Relaxed structures: P63/mmc MnAs(10-10) on Fddd TiSi2(111)

2 cells of MnAs(10-10) on 2 of TiSi2(111), with [0001] along [01-1]; the film is strained by +4.7% and +1.1% in the plane and −3.2% along its normal. The learned potential PET-MAD placed the film on the substrate, for up to three pairs of terminations. DFT then relaxed up to 6 Å on each side of the interface, with the rest of the substrate held and the rest of the film rigid, and the same atoms of each slab alone.

The interface (16 As, 16 Mn, 32 Si and 16 Ti atoms), relaxed in r2SCAN+rVV10:
80
Lattice="-3.557 4.729 0 -5.956 -4.729 0 0 0 40.32" pbc="T T F"
Si -7.118 -0.76 7.016
Si -2.362 -0.76 7.016
Si -5.821 -2.696 7.595
Si -4.622 2.034 7.595
Ti -4.694 -0.42 7.939
Ti -3.495 4.309 7.939
Ti -7.077 1.538 8.739
Ti -2.32 1.538 8.739
Si -7.031 -0.974 9.351
Si -2.275 -0.974 9.351
Si -5.867 -3.79 10.081
Si -4.668 0.939 10.081
Si -4.738 -1.561 10.353
Si -3.538 3.168 10.353
Si -7.139 0.414 11.327
Si -2.383 0.414 11.327
Ti -7.081 -2.147 11.637
Ti -5.882 2.582 11.637
Ti -4.715 -0.218 12.544
Ti -3.515 4.511 12.544
Si -4.694 -2.74 12.868
Si -3.495 1.989 12.868
Si -7.072 -0.826 13.797
Si -2.316 -0.826 13.797
Si -5.935 1.402 14.078
Si -1.179 1.402 14.078
Si -4.756 -1.414 15.007
Si -3.557 3.315 15.007
Ti -8.293 0.793 15.331
Ti -3.536 0.793 15.331
Ti -7.112 -2.035 16.289
Ti -5.911 2.701 16.256
Si -5.913 0.182 16.548
Si -1.128 0.181 16.622
Si -4.72 -2.632 17.519
Si -3.486 2.122 17.525
Si -3.58 -0.373 17.73
Si -8.335 -0.404 17.802
Si -5.888 1.491 18.655
Si -1.24 1.5 18.789
Ti -5.952 -1.023 19.086
Ti -4.722 3.729 19.108
Si -3.578 -1.639 19.948
Ti -3.601 0.897 19.935
Ti -8.295 0.906 19.962
Si -2.398 3.157 20.452
Si -5.972 0.472 21.103
Si -4.543 2.45 21.609
As -5.936 -2.38 21.7
As -2.629 -0.5 21.948
Mn -3.637 4.655 22.484
Mn -2.333 2.008 22.739
Mn -7.047 1.782 22.829
Mn -5.17 -0.561 23.241
As -7.601 -0.496 23.955
As -4.601 1.743 24.014
As -1.228 0.677 24.871
As -4.187 -1.871 25.082
Mn -6.622 -1.751 26.039
Mn -5.363 3.033 26.044
Mn -8.438 0.581 26.098
Mn -3.594 0.603 26.065
As -6.008 0.611 27.13
As -3.03 2.976 27.13
As -5.718 -2.935 28.174
As -2.74 -0.571 28.174
Mn -5.118 -0.571 29.218
Mn -6.897 1.794 29.218
Mn -2.14 1.794 29.218
Mn -3.919 4.158 29.218
As -7.497 -0.571 30.262
As -4.519 1.794 30.262
As -4.229 -1.753 31.305
As -1.251 0.611 31.305
Mn -6.607 -1.753 32.349
Mn -8.386 0.612 32.349
Mn -3.629 0.611 32.349
Mn -5.408 2.976 32.349
As -6.008 0.611 33.393
As -3.03 2.976 33.393

The strained slab of P63/mmc MnAs(10-10) alone (16 As and 16 Mn atoms), relaxed in r2SCAN+rVV10:
32
Lattice="-3.557 4.729 0 -5.956 -4.729 0 0 0 25.6" pbc="T T F"
As -5.693 -2.585 7.026
As -2.715 -0.22 7.026
Mn -3.366 -2.523 8.085
Mn -5.041 -0.282 8.085
Mn -0.388 -0.159 8.085
Mn -2.063 2.083 8.085
As -7.471 -0.22 8.939
As -4.493 2.144 8.939
As -4.204 -1.402 10.231
As -1.226 0.962 10.231
Mn -4.79 -3.782 11.191
Mn -6.596 -1.388 11.191
Mn -1.812 -1.417 11.191
Mn -3.618 0.977 11.191
As -5.983 0.962 12.278
As -3.005 3.327 12.278
As -5.693 -2.585 13.322
As -2.715 -0.22 13.322
Mn -3.315 -2.585 14.366
Mn -5.093 -0.22 14.366
Mn -0.337 -0.22 14.366
Mn -2.115 2.144 14.366
As -7.472 -0.22 15.41
As -4.494 2.144 15.41
As -4.204 -1.402 16.453
As -1.226 0.962 16.453
Mn -4.804 -3.767 17.497
Mn -6.582 -1.402 17.497
Mn -1.826 -1.402 17.497
Mn -3.604 0.962 17.497
As -5.983 0.962 18.541
As -3.005 3.327 18.541
